Relaxed structures: Pm-3m RbGeI3(100) on Fd-3m Ge(110)

2 cells of RbGeI3(100) on 3 of Ge(110), with [001] along [001]; the film is strained by +3.0% and −2.9% in the plane and +0.2% along its normal. The learned potential PET-MAD placed the film on the substrate, for up to three pairs of terminations. DFT then relaxed up to 6 Å on each side of the interface, with the rest of the substrate held and the rest of the film rigid, and the same atoms of each slab alone.

The interface (74 Ge, 6 H, 24 I and 8 Rb atoms), relaxed in r2SCAN+rVV10:
112
Lattice="0 5.658 0 -12.0024 0 0 0 0 60.48" pbc="T T F"
H -11.991 1.942 6.872
H -7.991 1.942 6.872
H -3.99 1.942 6.872
H -10.001 5.136 6.868
H -6 5.136 6.868
H -1.999 5.136 6.868
Ge -11.999 2.852 8.114
Ge -7.998 2.852 8.114
Ge -3.997 2.852 8.114
Ge -9.998 4.229 8.114
Ge -5.997 4.229 8.114
Ge -1.997 4.229 8.114
Ge -9.998 0.001 10.085
Ge -5.998 0.001 10.085
Ge -1.997 0.001 10.085
Ge -11.998 1.418 10.085
Ge -7.998 1.418 10.085
Ge -3.997 1.418 10.085
Ge -12.001 2.829 12.088
Ge -8 2.829 12.088
Ge -3.999 2.829 12.088
Ge -9.999 4.246 12.087
Ge -5.999 4.246 12.087
Ge -1.998 4.246 12.087
Ge -10.002 0 14.088
Ge -6.001 0 14.088
Ge -2 0 14.088
Ge -8.002 1.415 14.088
Ge -4.001 1.415 14.088
Ge 0 1.415 14.088
Ge -8.002 2.829 16.089
Ge -4.001 2.829 16.089
Ge 0 2.829 16.089
Ge -10.002 4.244 16.089
Ge -6.001 4.244 16.089
Ge -2 4.244 16.089
Ge -10.002 0 18.089
Ge -6.001 0 18.089
Ge -2 0 18.089
Ge -8.002 1.415 18.089
Ge -4.001 1.415 18.089
Ge 0 1.415 18.089
Ge -8.002 2.829 20.089
Ge -4.001 2.829 20.089
Ge 0 2.829 20.089
Ge -10.002 4.244 20.089
Ge -6.001 4.244 20.089
Ge -2 4.244 20.089
Ge -10.002 0 22.09
Ge -6.001 0 22.09
Ge -2 0 22.09
Ge -8.002 1.415 22.09
Ge -4.001 1.415 22.09
Ge 0 1.415 22.09
Ge -11.989 2.831 24.1
Ge -8.017 2.811 24.107
Ge -3.999 2.845 24.07
Ge -6.02 4.245 24.083
Ge -1.997 4.238 24.08
Ge -9.983 4.268 24.14
Ge -5.985 0.015 26.064
Ge -12.001 1.325 26.095
Ge -4.021 1.463 26.075
Ge -2.067 5.616 26.101
Ge -7.972 1.476 26.178
Ge -9.976 5.607 26.227
Ge -11.814 3.056 27.785
Ge -7.971 3.238 27.978
Ge -2.082 3.952 28.001
Ge -4.24 2.639 28.228
Ge -5.833 4.526 28.21
Ge -10.026 4.57 28.592
I -1.736 0.139 29.896
Ge -4.946 0.73 29.964
I -7.661 1.683 30.184
I -4.453 2.674 32.831
I -10.641 2.564 32.878
Rb -7.578 5.266 33.366
Rb -1.502 5.332 33.48
Ge -10.549 2.547 35.822
I -7.548 2.547 35.822
Ge -4.548 2.547 35.822
I -1.547 2.547 35.822
I -10.549 5.376 35.822
I -4.548 5.376 35.822
I -10.549 2.547 38.741
I -4.548 2.547 38.741
Rb -7.548 5.376 38.741
Rb -1.547 5.376 38.741
Ge -10.549 2.547 41.66
I -7.548 2.547 41.66
Ge -4.548 2.547 41.66
I -1.547 2.547 41.66
I -10.549 5.376 41.66
I -4.548 5.376 41.66
I -10.549 2.547 44.578
I -4.548 2.547 44.578
Rb -7.548 5.376 44.578
Rb -1.547 5.376 44.578
Ge -10.549 2.547 47.497
I -7.548 2.547 47.497
Ge -4.548 2.547 47.497
I -1.547 2.547 47.497
I -10.549 5.376 47.497
I -4.548 5.376 47.497
Rb -7.409 5.47 50.114
Rb -1.78 4.983 50.225
I -4.697 2.576 50.431
I -10.123 2.789 50.527
I -1.311 1.822 52.857
Ge -10.714 2.449 53.234
I -9.432 0.091 53.506

The strained slab of Pm-3m RbGeI3(100) alone (8 Ge, 24 I and 8 Rb atoms), relaxed in r2SCAN+rVV10:
40
Lattice="0 5.658 0 -12.0024 0 0 0 0 38.4" pbc="T T F"
I -6.557 0.316 7.423
I -2.51 0.285 7.426
Ge -4.52 2.042 7.49
I -4.52 2.727 10.237
I -10.517 2.517 10.389
Rb -7.69 5.336 10.78
Rb -1.35 5.346 10.781
Ge -10.518 2.523 13.294
I -7.517 2.523 13.294
Ge -4.516 2.523 13.294
I -1.516 2.523 13.294
I -10.518 5.352 13.294
I -4.516 5.352 13.294
I -10.518 2.523 16.213
I -4.516 2.523 16.213
Rb -7.517 5.352 16.213
Rb -1.516 5.352 16.213
Ge -10.518 2.523 19.132
I -7.517 2.523 19.132
Ge -4.516 2.523 19.132
I -1.516 2.523 19.132
I -10.518 5.352 19.132
I -4.516 5.352 19.132
I -10.518 2.523 22.05
I -4.516 2.523 22.05
Rb -7.517 5.352 22.05
Rb -1.516 5.352 22.05
Ge -10.518 2.523 24.969
I -7.517 2.523 24.969
Ge -4.516 2.523 24.969
I -1.516 2.523 24.969
I -10.518 5.352 24.969
I -4.516 5.352 24.969
Rb -7.377 5.446 27.587
Rb -1.749 4.958 27.697
I -4.665 2.551 27.903
I -10.092 2.764 27.999
I -1.279 1.798 30.329
Ge -10.682 2.424 30.706
I -9.401 0.066 30.978
